Relaxed structures from a DFT study of a free-standing (100) film of 6 cation layers cut from monoclinic (P21/c) ZrO2; 1×2 cell, bare

They can include metastable forms, forms that only their symmetry keeps from distorting, and reference structures, such as a clean host or a free molecule. Many lattices were held, and may come from another functional. Learned potentials proposed many of the starting structures, and made any amorphous part.

A film (48 O and 24 Zr atoms), relaxed in r2SCAN+rVV10:
72
Lattice="5.2336 0 0 0 10.5826 0 0 0 28.4" pbc="T T F"
O 0.956 1.318 7.017
O 1.653 3.964 7.017
O 0.956 6.61 7.017
O 1.653 9.255 7.017
Zr 2.248 0.27 8.05
Zr 0.361 2.915 8.051
Zr 2.248 5.561 8.05
Zr 0.361 8.207 8.051
O 3.86 1.566 8.816
O 3.984 4.212 8.816
O 3.86 6.857 8.816
O 3.984 9.503 8.816
O 1.339 1.716 9.493
O 1.271 4.362 9.493
O 1.339 7.008 9.493
O 1.271 9.653 9.493
Zr 4.97 0.344 10.264
Zr 2.874 2.989 10.264
Zr 4.97 5.635 10.264
Zr 2.874 8.281 10.264
O 4.402 2.141 11.293
O 3.444 4.786 11.294
O 4.402 7.432 11.293
O 3.444 10.077 11.294
O 0.814 0.298 12.047
O 1.798 2.944 12.046
O 0.814 5.589 12.047
O 1.798 8.235 12.046
Zr 0.233 2.104 13.072
Zr 2.38 4.75 13.072
Zr 0.233 7.396 13.072
Zr 2.38 10.041 13.072
O 3.877 0.748 13.931
O 3.969 3.394 13.931
O 3.877 6.039 13.931
O 3.969 8.685 13.931
O 1.352 0.878 14.468
O 1.261 3.523 14.469
O 1.352 6.169 14.468
O 1.261 8.814 14.469
Zr 2.85 2.166 15.327
Zr 4.997 4.812 15.328
Zr 2.85 7.457 15.327
Zr 4.997 10.103 15.328
O 4.415 1.327 16.353
O 3.432 3.972 16.354
O 4.415 6.618 16.353
O 3.432 9.263 16.354
O 1.784 2.131 17.105
O 0.828 4.776 17.106
O 1.784 7.422 17.105
O 0.828 10.068 17.106
Zr 0.259 1.28 18.135
Zr 2.355 3.926 18.135
Zr 0.259 6.571 18.135
Zr 2.355 9.217 18.135
O 3.957 2.552 18.907
O 3.89 5.198 18.907
O 3.957 7.844 18.907
O 3.89 10.49 18.907
O 1.369 0.058 19.583
O 1.245 2.704 19.583
O 1.369 5.35 19.583
O 1.245 7.995 19.583
Zr 2.98 1.349 20.349
Zr 4.866 3.995 20.349
Zr 2.98 6.641 20.349
Zr 4.866 9.286 20.349
O 4.272 0.302 21.383
O 3.574 2.948 21.382
O 4.272 5.594 21.383
O 3.574 8.24 21.382

A film (48 O and 24 Zr atoms), relaxed in r2SCAN+rVV10:
72
Lattice="5.2336 0 0 0 10.5826 0 0 0 28.4" pbc="T T F"
O 1.487 1.825 6.987
O 1.111 4.471 6.988
O 1.487 7.116 6.987
O 1.111 9.762 6.988
Zr 2.244 0.378 8.065
Zr 0.355 3.023 8.067
Zr 2.244 5.669 8.065
Zr 0.355 8.315 8.067
O 3.943 1.644 8.816
O 3.891 4.29 8.815
O 3.943 6.935 8.816
O 3.891 9.581 8.815
O 1.344 1.677 9.518
O 1.257 4.322 9.519
O 1.344 6.968 9.518
O 1.257 9.613 9.519
Zr 4.967 0.366 10.283
Zr 2.869 3.011 10.283
Zr 4.967 5.657 10.283
Zr 2.869 8.303 10.283
O 4.391 2.14 11.32
O 3.447 4.785 11.321
O 4.391 7.431 11.32
O 3.447 10.076 11.321
O 0.813 0.298 12.067
O 1.791 2.944 12.066
O 0.813 5.589 12.067
O 1.791 8.235 12.066
Zr 0.231 2.098 13.096
Zr 2.375 4.744 13.097
Zr 0.231 7.389 13.096
Zr 2.375 10.035 13.097
O 3.875 0.74 13.958
O 3.965 3.386 13.958
O 3.875 6.032 13.958
O 3.965 8.677 13.958
O 1.348 0.868 14.493
O 1.258 3.514 14.494
O 1.348 6.16 14.493
O 1.258 8.805 14.494
Zr 2.847 2.156 15.354
Zr 4.993 4.802 15.354
Zr 2.847 7.448 15.354
Zr 4.993 10.093 15.354
O 4.41 1.313 16.382
O 3.431 3.958 16.383
O 4.41 6.604 16.382
O 3.431 9.249 16.383
O 1.779 2.118 17.132
O 0.827 4.764 17.133
O 1.779 7.409 17.132
O 0.827 10.055 17.133
Zr 0.256 1.264 18.165
Zr 2.35 3.909 18.164
Zr 0.255 6.555 18.165
Zr 2.35 9.2 18.164
O 3.952 2.536 18.937
O 3.886 5.182 18.937
O 3.952 7.828 18.937
O 3.886 10.474 18.937
O 1.365 0.041 19.613
O 1.241 2.687 19.612
O 1.364 5.332 19.613
O 1.241 7.978 19.612
Zr 2.976 1.335 20.379
Zr 4.862 3.98 20.38
Zr 2.976 6.626 20.379
Zr 4.862 9.272 20.38
O 4.267 0.286 21.413
O 3.571 2.932 21.413
O 4.267 5.577 21.413
O 3.571 8.223 21.413

A film (48 O and 24 Zr atoms), relaxed in r2SCAN+rVV10:
72
Lattice="5.2336 0 0 0 10.5826 0 0 0 28.7" pbc="T T F"
O 0.966 1.314 7.024
O 1.669 3.957 7.031
O 0.963 6.602 7.032
O 1.659 9.249 7.028
Zr 2.257 0.264 8.059
Zr 0.373 2.91 8.06
Zr 2.259 5.557 8.063
Zr 0.368 8.201 8.063
O 3.87 1.56 8.823
O 3.996 4.208 8.827
O 3.867 6.852 8.831
O 3.99 9.497 8.828
O 1.349 1.71 9.5
O 1.282 4.358 9.505
O 1.345 7.002 9.506
O 1.279 9.648 9.503
Zr 4.977 0.337 10.274
Zr 2.885 2.983 10.272
Zr 4.981 5.63 10.277
Zr 2.877 8.276 10.28
O 4.413 2.134 11.299
O 3.453 4.782 11.304
O 4.405 7.427 11.306
O 3.454 10.067 11.31
O 1.811 2.939 12.048
O 0.825 0.291 12.054
O 0.816 5.584 12.07
O 1.797 8.227 12.061
Zr 0.249 2.093 13.075
Zr 2.394 4.752 13.081
Zr 0.216 7.395 13.09
Zr 2.386 10.027 13.087
O 3.89 0.738 13.939
O 3.988 3.38 13.936
O 3.861 6.052 13.949
O 3.954 8.674 13.971
O 1.369 0.869 14.48
O 1.288 3.508 14.46
O 1.33 6.173 14.498
O 1.249 8.812 14.479
Zr 2.867 2.148 15.323
Zr 5.036 4.796 15.32
Zr 2.81 7.468 15.374
Zr 5 10.101 15.361
O 3.419 3.988 16.325
O 4.449 1.337 16.355
O 4.313 6.552 16.425
O 3.428 9.272 16.388
O 0.764 4.689 17.076
O 1.688 7.486 17.139
O 0.851 10.084 17.114
O 1.849 2.138 17.151
Zr 2.519 3.884 18.111
Zr 0.186 6.542 18.14
Zr 0.31 1.262 18.153
Zr 2.382 9.228 18.196
O 4.1 2.593 18.878
O 3.937 7.933 18.904
O 3.937 10.549 18.968
O 1.565 5.362 19.187
O 1.388 0.043 19.613
O 4.112 5.309 19.562
O 1.488 2.727 19.718
O 1.288 7.935 19.75
Zr 3.173 1.431 20.401
Zr 4.839 9.169 20.401
Zr 0.224 4.111 20.615
Zr 2.633 6.538 20.599
O 4.114 2.922 21.439
O 4.042 0.048 21.496
O 3.939 7.747 21.486
O 1.414 5.345 21.676
